Relaxed structures from a DFT study of the reaction SiH2Cl2(g) → SiH2Cl* + Cl* (dissociative adsorption; the two halves go to facing atoms of two dimer rows) at whichever two nearby dimer atoms give the lowest path (bare Ge and bare Ge) on clean Si(001)-2×1, with its top layer of Ge

They can include metastable forms and reference structures, such as a clean host or a free molecule. Learned potentials proposed many of the starting structures, and made any amorphous part.

A slab (Cl2Ge16H34Si97), relaxed in r2SCAN+rVV10 with the first 64 atoms held:
149
Lattice="15.3748 0 0 0 15.3748 0 0 0 27.5" pbc="T T F"
H 1.922 0.789 6
H 5.766 0.789 6
H 9.609 0.789 6
H 13.453 0.789 6
H 1.922 3.055 6
H 5.766 3.055 6
H 9.609 3.055 6
H 13.453 3.055 6
H 1.922 4.633 6
H 5.766 4.633 6
H 9.609 4.633 6
H 13.453 4.633 6
H 1.922 6.899 6
H 5.766 6.899 6
H 9.609 6.899 6
H 13.453 6.899 6
H 1.922 8.476 6
H 5.766 8.476 6
H 9.609 8.476 6
H 13.453 8.476 6
H 1.922 10.742 6
H 5.766 10.742 6
H 9.609 10.742 6
H 13.453 10.742 6
H 1.922 12.32 6
H 5.766 12.32 6
H 9.609 12.32 6
H 13.453 12.32 6
H 1.922 14.586 6
H 5.766 14.586 6
H 9.609 14.586 6
H 13.453 14.586 6
Si 1.922 1.922 6.968
Si 5.766 1.922 6.968
Si 9.609 1.922 6.968
Si 13.453 1.922 6.968
Si 1.922 5.766 6.968
Si 5.766 5.766 6.968
Si 9.609 5.766 6.968
Si 13.453 5.766 6.968
Si 1.922 9.609 6.968
Si 5.766 9.609 6.968
Si 9.609 9.609 6.968
Si 13.453 9.609 6.968
Si 1.922 13.453 6.968
Si 5.766 13.453 6.968
Si 9.609 13.453 6.968
Si 13.453 13.453 6.968
Si 0 1.922 8.327
Si 3.844 1.922 8.327
Si 7.687 1.922 8.327
Si 11.531 1.922 8.327
Si 0 5.766 8.327
Si 3.844 5.766 8.327
Si 7.687 5.766 8.327
Si 11.531 5.766 8.327
Si 0 9.609 8.327
Si 3.844 9.609 8.327
Si 7.687 9.609 8.327
Si 11.531 9.609 8.327
Si 0 13.453 8.327
Si 3.844 13.453 8.327
Si 7.687 13.453 8.327
Si 11.531 13.453 8.327
Si 3.896 0 9.684
Si 7.675 0 9.683
Si 11.583 0 9.684
Si 15.362 0 9.684
Si 3.857 3.844 9.683
Si 7.639 3.844 9.684
Si 11.546 3.842 9.681
Si 15.323 3.844 9.685
Si 3.895 7.688 9.684
Si 7.675 7.687 9.683
Si 11.583 7.688 9.683
Si 15.36 7.687 9.684
Si 3.857 11.531 9.684
Si 7.638 11.531 9.685
Si 11.543 11.531 9.684
Si 15.321 11.531 9.685
Si 1.946 0 10.964
Si 9.633 -0.001 10.964
Si 1.899 3.845 10.964
Si 9.592 3.839 10.961
Si 1.944 7.687 10.962
Si 9.633 7.686 10.961
Si 1.897 11.533 10.963
Si 9.587 11.527 10.968
Si 5.792 0.001 11.119
Si 13.478 0.001 11.12
Si 5.741 3.843 11.117
Si 13.427 3.844 11.121
Si 5.791 7.689 11.117
Si 13.477 7.687 11.12
Si 5.741 11.532 11.118
Si 13.425 11.53 11.121
Si 1.922 1.922 12.3
Si 9.609 1.92 12.302
Si 1.922 5.767 12.301
Si 9.612 5.76 12.289
Si 1.916 9.61 12.297
Si 9.604 9.605 12.303
Si 1.922 13.453 12.301
Si 9.611 13.452 12.3
Si 5.767 1.923 12.515
Si 13.45 1.922 12.516
Si 5.77 5.766 12.511
Si 13.445 5.767 12.518
Si 5.767 9.611 12.513
Si 13.443 9.608 12.517
Si 5.767 13.454 12.514
Si 13.451 13.453 12.516
Si 3.772 1.793 13.792
Si 11.456 1.797 13.797
Si 0.072 2.049 13.792
Si 7.76 2.059 13.796
Si 0.07 5.633 13.792
Si 7.775 5.64 13.767
Si 3.776 5.889 13.79
Si 11.449 5.904 13.796
Si 3.768 9.485 13.783
Si 11.449 9.472 13.8
Si 0.068 9.739 13.79
Si 7.762 9.742 13.789
Si 0.072 13.323 13.793
Si 7.762 13.331 13.79
Si 3.772 13.583 13.793
Si 11.457 13.585 13.795
Ge 8.622 0.008 14.604
Ge 2.911 3.842 14.605
Ge 10.589 3.85 14.599
Ge 0.922 7.686 14.601
Ge 2.91 11.533 14.602
Ge 10.597 11.531 14.596
Ge 0.934 15.373 14.603
Ge 8.581 7.69 14.655
Ge 3.318 0.001 15.406
Ge 11.004 0.003 15.409
Ge 0.527 3.842 15.407
Ge 8.208 3.861 15.399
Ge 3.309 7.687 15.383
Ge 10.998 7.687 15.432
Ge 0.527 11.529 15.406
Ge 8.22 11.538 15.397
H 5.636 9.808 16.497
Cl 6.992 7.33 17.105
Si 5.935 9.012 17.7
H 4.753 8.537 18.432
Cl 7.103 10.099 18.963

A slab (Cl2Ge16H34Si97), relaxed in r2SCAN+rVV10 with the first 64 atoms held:
149
Lattice="15.3748 0 0 0 15.3748 0 0 0 27.5" pbc="T T F"
H 1.922 0.789 6
H 5.766 0.789 6
H 9.609 0.789 6
H 13.453 0.789 6
H 1.922 3.055 6
H 5.766 3.055 6
H 9.609 3.055 6
H 13.453 3.055 6
H 1.922 4.633 6
H 5.766 4.633 6
H 9.609 4.633 6
H 13.453 4.633 6
H 1.922 6.899 6
H 5.766 6.899 6
H 9.609 6.899 6
H 13.453 6.899 6
H 1.922 8.476 6
H 5.766 8.476 6
H 9.609 8.476 6
H 13.453 8.476 6
H 1.922 10.742 6
H 5.766 10.742 6
H 9.609 10.742 6
H 13.453 10.742 6
H 1.922 12.32 6
H 5.766 12.32 6
H 9.609 12.32 6
H 13.453 12.32 6
H 1.922 14.586 6
H 5.766 14.586 6
H 9.609 14.586 6
H 13.453 14.586 6
Si 1.922 1.922 6.968
Si 5.766 1.922 6.968
Si 9.609 1.922 6.968
Si 13.453 1.922 6.968
Si 1.922 5.766 6.968
Si 5.766 5.766 6.968
Si 9.609 5.766 6.968
Si 13.453 5.766 6.968
Si 1.922 9.609 6.968
Si 5.766 9.609 6.968
Si 9.609 9.609 6.968
Si 13.453 9.609 6.968
Si 1.922 13.453 6.968
Si 5.766 13.453 6.968
Si 9.609 13.453 6.968
Si 13.453 13.453 6.968
Si 0 1.922 8.327
Si 3.844 1.922 8.327
Si 7.687 1.922 8.327
Si 11.531 1.922 8.327
Si 0 5.766 8.327
Si 3.844 5.766 8.327
Si 7.687 5.766 8.327
Si 11.531 5.766 8.327
Si 0 9.609 8.327
Si 3.844 9.609 8.327
Si 7.687 9.609 8.327
Si 11.531 9.609 8.327
Si 0 13.453 8.327
Si 3.844 13.453 8.327
Si 7.687 13.453 8.327
Si 11.531 13.453 8.327
Si 3.899 0.001 9.689
Si 7.678 0.001 9.683
Si 11.581 0 9.685
Si 15.364 0.002 9.695
Si 3.864 3.844 9.685
Si 7.651 3.84 9.68
Si 11.536 3.839 9.677
Si 15.312 3.841 9.682
Si 3.899 7.688 9.682
Si 7.682 7.689 9.682
Si 11.57 7.688 9.684
Si 15.341 7.692 9.678
Si 3.866 11.528 9.688
Si 7.649 11.532 9.684
Si 11.539 11.535 9.678
Si 15.321 11.529 9.689
Si 1.932 7.696 10.938
Si 1.955 0.008 10.979
Si 9.632 0 10.966
Si 1.891 3.831 10.95
Si 9.594 3.848 10.972
Si 9.63 7.686 10.976
Si 1.902 11.535 10.969
Si 9.596 11.525 10.972
Si 5.795 0.001 11.122
Si 13.475 0.003 11.126
Si 5.756 3.834 11.108
Si 13.414 3.837 11.112
Si 5.795 7.689 11.115
Si 13.463 7.689 11.12
Si 5.753 11.532 11.119
Si 13.418 11.538 11.114
Si 1.93 1.936 12.328
Si 9.612 1.92 12.3
Si 1.893 5.774 12.252
Si 9.592 5.761 12.303
Si 1.926 9.595 12.302
Si 9.599 9.611 12.304
Si 1.923 13.452 12.315
Si 9.611 13.454 12.298
Si 5.787 1.922 12.52
Si 13.435 1.925 12.522
Si 5.837 5.756 12.491
Si 13.396 5.757 12.503
Si 5.834 9.611 12.513
Si 13.401 9.619 12.508
Si 5.789 13.453 12.517
Si 13.431 13.454 12.52
Si 0.031 5.589 13.744
Si 3.788 5.776 13.651
Si 3.796 1.793 13.812
Si 11.444 1.802 13.808
Si 0.061 2.056 13.798
Si 7.774 2.059 13.805
Si 7.801 5.675 13.804
Si 11.423 5.915 13.813
Si 11.427 9.458 13.817
Si 3.82 9.592 13.758
Si 7.81 9.695 13.806
Si 0.036 9.78 13.76
Si 0.06 13.34 13.791
Si 7.775 13.315 13.804
Si 3.792 13.599 13.794
Si 11.441 13.575 13.807
Ge 0.728 7.68 14.549
Ge 0.935 0.011 14.61
Ge 8.624 0.001 14.603
Ge 10.563 3.856 14.603
Ge 10.566 11.519 14.603
Ge 2.888 11.59 14.638
Ge 2.917 3.823 14.67
Ge 8.432 7.683 14.945
Ge 3.182 7.65 14.995
Ge 3.319 0.002 15.409
Ge 11.004 0.001 15.414
Ge 0.5 3.853 15.422
Ge 8.187 3.862 15.409
Ge 0.498 11.543 15.409
Ge 8.192 11.512 15.407
Ge 10.964 7.685 15.45
Cl 7.307 7.674 16.866
Cl 4.216 5.118 17.304
Si 3.571 7.095 17.279
H 2.283 7.117 18.011
H 4.583 7.918 17.966

A slab (Cl2Ge16H34Si97), relaxed in r2SCAN+rVV10 with the first 64 atoms held:
149
Lattice="15.3748 0 0 0 15.3748 0 0 0 27.5" pbc="T T F"
H 1.922 0.789 6
H 5.766 0.789 6
H 9.609 0.789 6
H 13.453 0.789 6
H 1.922 3.055 6
H 5.766 3.055 6
H 9.609 3.055 6
H 13.453 3.055 6
H 1.922 4.633 6
H 5.766 4.633 6
H 9.609 4.633 6
H 13.453 4.633 6
H 1.922 6.899 6
H 5.766 6.899 6
H 9.609 6.899 6
H 13.453 6.899 6
H 1.922 8.476 6
H 5.766 8.476 6
H 9.609 8.476 6
H 13.453 8.476 6
H 1.922 10.742 6
H 5.766 10.742 6
H 9.609 10.742 6
H 13.453 10.742 6
H 1.922 12.32 6
H 5.766 12.32 6
H 9.609 12.32 6
H 13.453 12.32 6
H 1.922 14.586 6
H 5.766 14.586 6
H 9.609 14.586 6
H 13.453 14.586 6
Si 1.922 1.922 6.968
Si 5.766 1.922 6.968
Si 9.609 1.922 6.968
Si 13.453 1.922 6.968
Si 1.922 5.766 6.968
Si 5.766 5.766 6.968
Si 9.609 5.766 6.968
Si 13.453 5.766 6.968
Si 1.922 9.609 6.968
Si 5.766 9.609 6.968
Si 9.609 9.609 6.968
Si 13.453 9.609 6.968
Si 1.922 13.453 6.968
Si 5.766 13.453 6.968
Si 9.609 13.453 6.968
Si 13.453 13.453 6.968
Si 0 1.922 8.327
Si 3.844 1.922 8.327
Si 7.687 1.922 8.327
Si 11.531 1.922 8.327
Si 0 5.766 8.327
Si 3.844 5.766 8.327
Si 7.687 5.766 8.327
Si 11.531 5.766 8.327
Si 0 9.609 8.327
Si 3.844 9.609 8.327
Si 7.687 9.609 8.327
Si 11.531 9.609 8.327
Si 0 13.453 8.327
Si 3.844 13.453 8.327
Si 7.687 13.453 8.327
Si 11.531 13.453 8.327
Si 3.899 0 9.687
Si 7.676 0 9.682
Si 11.578 0 9.683
Si 15.36 0 9.69
Si 3.862 3.845 9.686
Si 7.651 3.841 9.681
Si 11.538 3.84 9.679
Si 15.315 3.845 9.687
Si 3.9 7.687 9.683
Si 7.683 7.687 9.683
Si 11.574 7.687 9.684
Si 15.347 7.687 9.684
Si 3.862 11.53 9.686
Si 7.651 11.534 9.681
Si 11.538 11.534 9.679
Si 15.315 11.53 9.687
Si 1.94 7.687 10.948
Si 1.95 0 10.969
Si 9.63 0 10.964
Si 1.894 3.837 10.961
Si 9.596 3.85 10.973
Si 9.632 7.687 10.974
Si 1.894 11.537 10.961
Si 9.595 11.525 10.973
Si 5.794 0 11.121
Si 13.472 0 11.122
Si 5.754 3.835 11.107
Si 13.415 3.843 11.119
Si 5.795 7.687 11.115
Si 13.466 7.688 11.124
Si 5.753 11.54 11.107
Si 13.415 11.532 11.119
Si 1.918 1.925 12.312
Si 9.609 1.92 12.298
Si 1.912 5.773 12.288
Si 9.599 5.764 12.304
Si 1.913 9.602 12.288
Si 9.599 9.61 12.304
Si 1.918 13.449 12.313
Si 9.609 13.455 12.298
Si 5.785 1.923 12.515
Si 13.43 1.922 12.517
Si 5.835 5.752 12.494
Si 13.399 5.763 12.518
Si 5.835 9.623 12.494
Si 13.399 9.612 12.517
Si 5.785 13.452 12.516
Si 13.43 13.453 12.517
Si 3.817 5.774 13.715
Si 3.817 9.604 13.714
Si 3.786 1.784 13.791
Si 11.442 1.8 13.805
Si 0.055 2.041 13.789
Si 7.772 2.058 13.803
Si 0.038 5.602 13.767
Si 7.804 5.67 13.794
Si 11.42 5.924 13.826
Si 11.42 9.453 13.825
Si 7.803 9.703 13.794
Si 0.038 9.769 13.766
Si 0.055 13.331 13.79
Si 7.772 13.315 13.803
Si 3.786 13.594 13.792
Si 11.441 13.578 13.805
Ge 0.926 -0.001 14.608
Ge 8.624 -0.001 14.6
Ge 2.878 3.796 14.629
Ge 10.572 3.857 14.599
Ge 0.755 7.686 14.594
Ge 10.57 11.521 14.6
Ge 2.879 11.582 14.629
Ge 8.385 7.686 14.937
Ge 3.222 7.689 14.994
Ge 3.314 0.002 15.404
Ge 11.002 0.001 15.415
Ge 0.49 3.837 15.413
Ge 8.2 3.861 15.403
Ge 0.491 11.534 15.413
Ge 8.198 11.511 15.403
Ge 10.933 7.689 15.472
Cl 7.131 7.687 16.794
Si 3.537 7.682 17.342
H 4.21 6.454 17.811
H 4.207 8.909 17.821
Cl 1.605 7.677 18.102

A slab (Cl2Ge16H36Si97), relaxed in r2SCAN+rVV10 with the first 64 atoms held:
151
Lattice="15.3748 0 0 0 15.3748 0 0 0 27.5" pbc="T T F"
H 1.922 0.789 6
H 5.766 0.789 6
H 9.609 0.789 6
H 13.453 0.789 6
H 1.922 3.055 6
H 5.766 3.055 6
H 9.609 3.055 6
H 13.453 3.055 6
H 1.922 4.633 6
H 5.766 4.633 6
H 9.609 4.633 6
H 13.453 4.633 6
H 1.922 6.899 6
H 5.766 6.899 6
H 9.609 6.899 6
H 13.453 6.899 6
H 1.922 8.476 6
H 5.766 8.476 6
H 9.609 8.476 6
H 13.453 8.476 6
H 1.922 10.742 6
H 5.766 10.742 6
H 9.609 10.742 6
H 13.453 10.742 6
H 1.922 12.32 6
H 5.766 12.32 6
H 9.609 12.32 6
H 13.453 12.32 6
H 1.922 14.586 6
H 5.766 14.586 6
H 9.609 14.586 6
H 13.453 14.586 6
Si 1.922 1.922 6.968
Si 5.766 1.922 6.968
Si 9.609 1.922 6.968
Si 13.453 1.922 6.968
Si 1.922 5.766 6.968
Si 5.766 5.766 6.968
Si 9.609 5.766 6.968
Si 13.453 5.766 6.968
Si 1.922 9.609 6.968
Si 5.766 9.609 6.968
Si 9.609 9.609 6.968
Si 13.453 9.609 6.968
Si 1.922 13.453 6.968
Si 5.766 13.453 6.968
Si 9.609 13.453 6.968
Si 13.453 13.453 6.968
Si 0 1.922 8.327
Si 3.844 1.922 8.327
Si 7.687 1.922 8.327
Si 11.531 1.922 8.327
Si 0 5.766 8.327
Si 3.844 5.766 8.327
Si 7.687 5.766 8.327
Si 11.531 5.766 8.327
Si 0 9.609 8.327
Si 3.844 9.609 8.327
Si 7.687 9.609 8.327
Si 11.531 9.609 8.327
Si 0 13.453 8.327
Si 3.844 13.453 8.327
Si 7.687 13.453 8.327
Si 11.531 13.453 8.327
Si 3.894 0.001 9.69
Si 7.675 0 9.691
Si 11.583 0.001 9.688
Si 15.368 0.002 9.694
Si 3.86 3.84 9.678
Si 7.642 3.84 9.682
Si 11.547 3.84 9.68
Si 15.327 3.838 9.678
Si 3.884 7.688 9.684
Si 7.664 7.689 9.681
Si 11.572 7.688 9.685
Si 15.347 7.692 9.677
Si 3.863 11.534 9.681
Si 7.641 11.532 9.686
Si 11.55 11.534 9.68
Si 15.336 11.533 9.685
Si 1.952 0.01 10.985
Si 9.636 -0.001 10.973
Si 1.902 3.835 10.951
Si 9.593 3.838 10.961
Si 1.926 7.697 10.952
Si 9.618 7.685 10.96
Si 1.914 11.533 10.969
Si 9.596 11.532 10.961
Si 5.787 0 11.13
Si 13.478 0.003 11.128
Si 5.744 3.835 11.111
Si 13.432 3.836 11.11
Si 5.779 7.69 11.119
Si 13.464 7.688 11.121
Si 5.742 11.532 11.121
Si 13.436 11.539 11.112
Si 1.861 5.762 12.245
Si 1.926 1.938 12.327
Si 9.606 1.923 12.311
Si 9.571 5.758 12.284
Si 1.898 9.612 12.294
Si 9.578 9.612 12.283
Si 9.605 13.447 12.308
Si 1.919 13.452 12.311
Si 5.761 1.925 12.527
Si 13.456 1.927 12.525
Si 5.783 5.756 12.498
Si 13.475 5.752 12.502
Si 5.78 9.612 12.522
Si 13.481 9.623 12.506
Si 5.762 13.449 12.525
Si 13.452 13.453 12.521
Si 3.731 5.792 13.667
Si 11.455 5.786 13.733
Si 11.459 9.585 13.736
Si 3.774 1.8 13.828
Si 11.458 1.791 13.805
Si 0.072 2.066 13.815
Si 7.756 2.055 13.805
Si 7.77 5.644 13.792
Si 0.092 5.663 13.78
Si 3.765 9.57 13.778
Si 0.099 9.704 13.793
Si 7.78 9.728 13.792
Si 0.07 13.332 13.804
Si 7.758 13.322 13.804
Si 3.766 13.583 13.809
Si 11.455 13.588 13.804
Ge 0.934 0.011 14.606
Ge 8.616 0.002 14.607
Ge 10.526 3.8 14.638
Ge 2.84 11.575 14.65
Ge 10.533 11.575 14.639
Ge 2.875 3.828 14.675
Ge 8.316 7.684 14.913
Ge 3.079 7.644 15.026
Ge 0.584 7.679 14.954
Ge 10.807 7.685 15.025
Ge 3.314 -0.001 15.416
Ge 11 0.001 15.411
Ge 0.468 3.876 15.426
Ge 8.149 3.854 15.431
Ge 0.459 11.52 15.41
Ge 8.157 11.522 15.426
H 0.099 7.671 16.415
H 11.351 7.684 16.456
Cl 7.574 7.671 16.981
Cl 4.412 5.136 17.234
Si 3.744 7.113 17.252
H 4.822 7.941 17.829
H 2.55 7.133 18.128

A slab (Cl2Ge16H34Si97), relaxed in r2SCAN+rVV10 with the first 64 atoms held:
149
Lattice="15.3748 0 0 0 15.3748 0 0 0 27.5" pbc="T T F"
H 1.922 0.789 6
H 5.766 0.789 6
H 9.609 0.789 6
H 13.453 0.789 6
H 1.922 3.055 6
H 5.766 3.055 6
H 9.609 3.055 6
H 13.453 3.055 6
H 1.922 4.633 6
H 5.766 4.633 6
H 9.609 4.633 6
H 13.453 4.633 6
H 1.922 6.899 6
H 5.766 6.899 6
H 9.609 6.899 6
H 13.453 6.899 6
H 1.922 8.476 6
H 5.766 8.476 6
H 9.609 8.476 6
H 13.453 8.476 6
H 1.922 10.742 6
H 5.766 10.742 6
H 9.609 10.742 6
H 13.453 10.742 6
H 1.922 12.32 6
H 5.766 12.32 6
H 9.609 12.32 6
H 13.453 12.32 6
H 1.922 14.586 6
H 5.766 14.586 6
H 9.609 14.586 6
H 13.453 14.586 6
Si 1.922 1.922 6.968
Si 5.766 1.922 6.968
Si 9.609 1.922 6.968
Si 13.453 1.922 6.968
Si 1.922 5.766 6.968
Si 5.766 5.766 6.968
Si 9.609 5.766 6.968
Si 13.453 5.766 6.968
Si 1.922 9.609 6.968
Si 5.766 9.609 6.968
Si 9.609 9.609 6.968
Si 13.453 9.609 6.968
Si 1.922 13.453 6.968
Si 5.766 13.453 6.968
Si 9.609 13.453 6.968
Si 13.453 13.453 6.968
Si 0 1.922 8.327
Si 3.844 1.922 8.327
Si 7.687 1.922 8.327
Si 11.531 1.922 8.327
Si 0 5.766 8.327
Si 3.844 5.766 8.327
Si 7.687 5.766 8.327
Si 11.531 5.766 8.327
Si 0 9.609 8.327
Si 3.844 9.609 8.327
Si 7.687 9.609 8.327
Si 11.531 9.609 8.327
Si 0 13.453 8.327
Si 3.844 13.453 8.327
Si 7.687 13.453 8.327
Si 11.531 13.453 8.327
Si 3.894 0.001 9.689
Si 7.673 0 9.69
Si 11.583 0 9.687
Si 15.368 0.002 9.692
Si 3.858 3.84 9.677
Si 7.643 3.841 9.681
Si 11.545 3.841 9.68
Si 15.328 3.838 9.678
Si 3.883 7.688 9.687
Si 7.666 7.689 9.684
Si 11.572 7.688 9.687
Si 15.349 7.692 9.677
Si 3.861 11.533 9.68
Si 7.642 11.531 9.685
Si 11.548 11.533 9.681
Si 15.338 11.532 9.686
Si 1.951 0.01 10.982
Si 9.635 0.001 10.971
Si 1.903 3.836 10.955
Si 9.592 3.843 10.965
Si 1.924 7.697 10.959
Si 9.62 7.686 10.969
Si 1.915 11.53 10.973
Si 9.595 11.53 10.964
Si 5.786 0 11.129
Si 13.478 0.003 11.125
Si 5.743 3.832 11.106
Si 13.431 3.833 11.107
Si 5.78 7.689 11.12
Si 13.467 7.688 11.118
Si 5.741 11.534 11.115
Si 13.436 11.542 11.109
Si 1.927 1.936 12.325
Si 9.605 1.924 12.308
Si 1.864 5.766 12.256
Si 9.564 5.763 12.297
Si 1.902 9.607 12.306
Si 9.573 9.609 12.297
Si 1.921 13.454 12.308
Si 9.604 13.45 12.305
Si 5.76 1.924 12.525
Si 13.456 1.925 12.523
Si 5.781 5.75 12.492
Si 13.476 5.751 12.494
Si 5.779 9.618 12.516
Si 13.482 9.623 12.498
Si 5.762 13.449 12.523
Si 13.452 13.454 12.519
Si 3.738 5.787 13.671
Si 11.466 5.789 13.735
Si 11.472 9.581 13.741
Si 3.775 1.796 13.827
Si 11.458 1.787 13.801
Si 0.073 2.064 13.811
Si 7.756 2.056 13.802
Si 0.08 5.649 13.779
Si 7.757 5.633 13.794
Si 3.773 9.57 13.782
Si 0.088 9.72 13.791
Si 7.768 9.738 13.795
Si 0.072 13.337 13.798
Si 7.757 13.321 13.801
Si 3.767 13.585 13.806
Si 11.454 13.588 13.799
Ge 0.936 0.012 14.606
Ge 8.615 0.001 14.602
Ge 10.535 3.8 14.63
Ge 2.844 11.576 14.644
Ge 10.54 11.572 14.63
Ge 2.876 3.823 14.674
Ge 0.586 7.68 14.919
Ge 8.277 7.684 14.902
Ge 3.084 7.642 15.024
Ge 10.788 7.684 15.018
Ge 10.997 0 15.407
Ge 8.154 3.849 15.433
Ge 0.47 3.867 15.425
Ge 0.465 11.531 15.407
Ge 8.161 11.527 15.429
Ge 3.315 15.372 15.417
Cl 7.516 7.675 16.963
Cl 4.393 5.147 17.254
Si 3.713 7.119 17.262
H 4.774 7.956 17.857
H 2.506 7.126 18.12

A slab (Cl2Ge16H34Si97), relaxed in r2SCAN+rVV10 with the first 64 atoms held:
149
Lattice="15.3748 0 0 0 15.3748 0 0 0 27.5" pbc="T T F"
H 1.922 0.789 6
H 5.766 0.789 6
H 9.609 0.789 6
H 13.453 0.789 6
H 1.922 3.055 6
H 5.766 3.055 6
H 9.609 3.055 6
H 13.453 3.055 6
H 1.922 4.633 6
H 5.766 4.633 6
H 9.609 4.633 6
H 13.453 4.633 6
H 1.922 6.899 6
H 5.766 6.899 6
H 9.609 6.899 6
H 13.453 6.899 6
H 1.922 8.476 6
H 5.766 8.476 6
H 9.609 8.476 6
H 13.453 8.476 6
H 1.922 10.742 6
H 5.766 10.742 6
H 9.609 10.742 6
H 13.453 10.742 6
H 1.922 12.32 6
H 5.766 12.32 6
H 9.609 12.32 6
H 13.453 12.32 6
H 1.922 14.586 6
H 5.766 14.586 6
H 9.609 14.586 6
H 13.453 14.586 6
Si 1.922 1.922 6.968
Si 5.766 1.922 6.968
Si 9.609 1.922 6.968
Si 13.453 1.922 6.968
Si 1.922 5.766 6.968
Si 5.766 5.766 6.968
Si 9.609 5.766 6.968
Si 13.453 5.766 6.968
Si 1.922 9.609 6.968
Si 5.766 9.609 6.968
Si 9.609 9.609 6.968
Si 13.453 9.609 6.968
Si 1.922 13.453 6.968
Si 5.766 13.453 6.968
Si 9.609 13.453 6.968
Si 13.453 13.453 6.968
Si 0 1.922 8.327
Si 3.844 1.922 8.327
Si 7.687 1.922 8.327
Si 11.531 1.922 8.327
Si 0 5.766 8.327
Si 3.844 5.766 8.327
Si 7.687 5.766 8.327
Si 11.531 5.766 8.327
Si 0 9.609 8.327
Si 3.844 9.609 8.327
Si 7.687 9.609 8.327
Si 11.531 9.609 8.327
Si 0 13.453 8.327
Si 3.844 13.453 8.327
Si 7.687 13.453 8.327
Si 11.531 13.453 8.327
Si 3.895 0 9.685
Si 7.676 0 9.688
Si 11.581 0 9.687
Si 15.361 0 9.686
Si 3.86 3.843 9.683
Si 7.636 3.843 9.685
Si 11.546 3.841 9.68
Si 15.33 3.842 9.682
Si 3.895 7.687 9.686
Si 7.665 7.687 9.681
Si 11.574 7.687 9.684
Si 15.364 7.687 9.685
Si 3.859 11.532 9.683
Si 7.636 11.532 9.685
Si 11.546 11.534 9.68
Si 15.33 11.533 9.682
Si 1.945 0 10.965
Si 9.635 -0.001 10.974
Si 1.904 3.844 10.965
Si 9.591 3.838 10.959
Si 1.946 7.688 10.967
Si 9.621 7.686 10.96
Si 1.903 11.531 10.965
Si 9.591 11.535 10.958
Si 5.79 0 11.122
Si 13.475 0.001 11.125
Si 5.74 3.845 11.122
Si 13.432 3.836 11.11
Si 5.787 7.687 11.128
Si 13.472 7.688 11.112
Si 5.74 11.53 11.122
Si 13.432 11.54 11.11
Si 1.921 1.922 12.301
Si 9.605 1.925 12.31
Si 1.924 5.763 12.302
Si 9.573 5.758 12.279
Si 1.923 9.611 12.303
Si 9.573 9.615 12.279
Si 9.605 13.447 12.309
Si 1.922 13.453 12.302
Si 5.762 1.923 12.517
Si 13.454 1.925 12.52
Si 5.767 5.761 12.525
Si 13.475 5.76 12.497
Si 5.767 9.614 12.524
Si 13.474 9.616 12.496
Si 5.762 13.452 12.517
Si 13.454 13.452 12.521
Si 11.456 5.789 13.728
Si 11.455 9.59 13.726
Si 3.767 1.797 13.796
Si 11.457 1.792 13.804
Si 0.075 2.054 13.797
Si 7.753 2.053 13.802
Si 0.08 5.635 13.79
Si 7.774 5.642 13.786
Si 3.768 5.9 13.801
Si 3.769 9.477 13.801
Si 0.078 9.739 13.791
Si 7.773 9.732 13.786
Si 0.075 13.321 13.797
Si 7.755 13.322 13.801
Si 3.767 13.58 13.796
Si 11.458 13.588 13.804
Ge 0.934 0 14.603
Ge 8.615 0.001 14.603
Ge 2.905 3.849 14.607
Ge 10.533 3.801 14.638
Ge 0.92 7.687 14.615
Ge 2.906 11.528 14.607
Ge 10.533 11.578 14.638
Ge 8.307 7.689 14.908
Ge 10.805 7.69 15.014
Ge 3.316 0.001 15.408
Ge 10.998 0.002 15.409
Ge 0.52 3.848 15.413
Ge 8.155 3.854 15.425
Ge 3.313 7.688 15.427
Ge 0.521 11.527 15.413
Ge 8.154 11.522 15.425
Cl 13.808 7.555 17.01
Cl 7.595 7.688 16.989
Si 11.739 7.679 17.184
H 11.442 8.931 17.918
H 11.305 6.497 17.963
